Relaxed structures: P63/mmc InSe(0001) on Pmc21 AlGaN2(010) [wurtzite (10-10)]

7 cells of InSe(0001) on 6 of AlGaN2(010), with [1-540] along [001]; the film is strained by +2.2% and −4.5% in the plane and +0.7% along its normal. The learned potential PET-MAD placed the film on the substrate, for up to three pairs of terminations. DFT then relaxed up to 6 Å on each side of the interface, with the rest of the substrate held and the rest of the film rigid, and the same atoms of each slab alone.

The strained slab of P63/mmc InSe(0001) alone (42 In and 42 Se atoms), relaxed in r2SCAN+rVV10:
84
Lattice="0 10.1755 0 -9.4244 -5.0877 0 0 0 35.84" pbc="T T F"
Se -7.793 -1.93 6.716
Se -1.062 0.248 6.716
Se -5.099 0.976 6.719
Se -9.14 1.702 6.718
Se -2.408 3.883 6.717
Se -6.447 4.612 6.717
Se -3.752 7.519 6.718
In -3.275 -0.427 8.01
In -7.313 0.3 8.01
In -0.583 2.479 8.007
In -4.621 3.208 8.008
In -8.66 3.934 8.008
In -1.929 6.114 8.009
In -5.967 6.842 8.008
In -3.273 -0.422 10.799
In -7.313 0.304 10.8
In -0.581 2.486 10.799
In -4.619 3.213 10.799
In -8.659 3.939 10.798
In -1.927 6.119 10.8
In -5.966 6.846 10.799
Se -7.793 -1.927 12.089
Se -1.061 0.253 12.089
Se -5.1 0.98 12.089
Se -9.139 1.707 12.089
Se -2.407 3.887 12.089
Se -6.446 4.614 12.089
Se -3.754 7.521 12.089
Se -3.254 -0.408 15.233
Se -7.293 0.319 15.233
Se -0.561 2.5 15.233
Se -4.6 3.226 15.233
Se -8.639 3.953 15.233
Se -1.907 6.134 15.233
Se -5.946 6.86 15.233
In -7.773 -1.911 16.524
In -1.041 0.269 16.524
In -5.08 0.996 16.524
In -9.119 1.723 16.524
In -2.387 3.903 16.524
In -6.426 4.63 16.524
In -3.734 7.537 16.524
In -7.783 -1.91 19.313
In -1.051 0.27 19.313
In -5.09 0.997 19.313
In -9.129 1.724 19.313
In -2.398 3.904 19.313
In -6.437 4.631 19.313
In -3.744 7.538 19.313
Se -3.265 -0.407 20.604
Se -7.304 0.32 20.604
Se -0.572 2.5 20.604
Se -4.612 3.227 20.604
Se -8.65 3.954 20.604
Se -1.919 6.134 20.604
Se -5.958 6.861 20.604
Se -7.783 -1.928 23.751
Se -1.052 0.252 23.751
Se -5.091 0.979 23.751
Se -9.13 1.706 23.751
Se -2.398 3.886 23.751
Se -6.437 4.613 23.751
Se -3.744 7.521 23.751
In -3.266 -0.424 25.042
In -7.305 0.302 25.042
In -0.573 2.483 25.042
In -4.612 3.21 25.042
In -8.651 3.937 25.042
In -1.92 6.117 25.042
In -5.959 6.844 25.042
In -3.265 -0.429 27.834
In -7.304 0.297 27.834
In -0.572 2.478 27.834
In -4.611 3.205 27.834
In -8.65 3.931 27.834
In -1.918 6.112 27.834
In -5.957 6.839 27.834
Se -7.782 -1.936 29.124
Se -1.051 0.245 29.124
Se -5.09 0.972 29.124
Se -9.129 1.699 29.124
Se -2.397 3.879 29.124
Se -6.436 4.606 29.124
Se -3.743 7.513 29.124
